Relaxed crystal structures

Cu2MnI4 (I-42m), relaxed in HSEsol:
{"group": "I-42m", "cell": {"a": 6.044, "c": 12.039}, "sites": [["Cu", "4d", 0, 0.5, 0.25], ["Mn", "2a", 0, 0, 0], ["I", "8i", 0.2395, 0.2395, 0.3732]]}

Cu2MnSiSe4 (Pmn21), relaxed in r2SCAN:
{"group": "Pmn2_1", "cell": {"a": 7.906, "b": 6.755, "c": 6.498}, "sites": [["Cu", "4b", 0.2521, 0.1765, 0], ["Mn", "2a", 0, 0.6544, 0.0099], ["Si", "2a", 0, 0.3257, 0.5094], ["Se", "2a", 0, 0.3085, 0.1552], ["Se", "2a", 0, 0.6488, 0.6181], ["Se", "4b", 0.2343, 0.161, 0.6314]]}

Cu2TcI6 (R-3), relaxed in r2SCAN:
{"group": "R-3", "cell": {"a": 7.144, "c": 20.733}, "sites": [["Cu", "6c", 0, 0, 0.265], ["Tc", "3a", 0, 0, 0], ["I", "18f", 0.008, 0.3152, 0.0784]]}

Cu2TcI6 (P21/c), relaxed in r2SCAN:
{"group": "P2_1/c", "cell": {"a": 6.865, "b": 12.727, "c": 7.397, "beta": 88.78}, "sites": [["Tc", "2a", 0, 0, 0], ["Cu", "4e", 0.4375, 0.0912, 0.087], ["I", "4e", 0.2237, -0.0061, 0.3082], ["I", "4e", 0.2305, 0.1547, 0.8349], ["I", "4e", 0.2265, 0.8447, 0.8416]]}

Cu2TcI6 (P21/c), relaxed in r2SCAN:
{"group": "P2_1/c", "cell": {"a": 7.026, "b": 12.346, "c": 7.173, "beta": 111.66}, "sites": [["Tc", "2a", 0, 0, 0], ["Cu", "4e", 0.365, 0.3428, 0.1437], ["I", "4e", 0.2588, 0.1572, 0.2502], ["I", "4e", 0.2375, 0.8401, 0.2391], ["I", "4e", 0.2323, -0.0085, 0.7678]]}

CuFeO3 (R-3), relaxed in r2SCAN:
{"group": "R-3", "cell": {"a": 4.956, "c": 13.61}, "sites": [["Cu", "6c", 0, 0, 0.1528], ["Fe", "6c", 0, 0, 0.3551], ["O", "18f", -0.0025, 0.3062, 0.7497]]}

CuFeO3 (R-3), relaxed in HSEsol:
{"group": "R-3", "cell": {"a": 4.927, "c": 13.446}, "sites": [["Cu", "6c", 0, 0, 0.1544], ["Fe", "6c", 0, 0, 0.3578], ["O", "18f", 0.0039, 0.307, 0.7509]]}

Sr2Cu2CoO2S2 (I4/mmm), relaxed in r2SCAN:
{"group": "I4/mmm", "cell": {"a": 3.94, "c": 18.192}, "sites": [["Sr", "4e", 0, 0, 0.4076], ["Cu", "4d", 0, 0.5, 0.25], ["Co", "2a", 0, 0, 0], ["O", "4c", 0, 0.5, 0], ["S", "4e", 0, 0, 0.174]]}

Sr2Cu2CoO2S2 (I4/mmm), relaxed in HSEsol:
{"group": "I4/mmm", "cell": {"a": 3.949, "c": 17.435}, "sites": [["Sr", "4e", 0, 0, 0.4082], ["Cu", "4d", 0, 0.5, 0.25], ["Co", "2a", 0, 0, 0], ["O", "4c", 0, 0.5, 0], ["S", "4e", 0, 0, 0.1717]]}
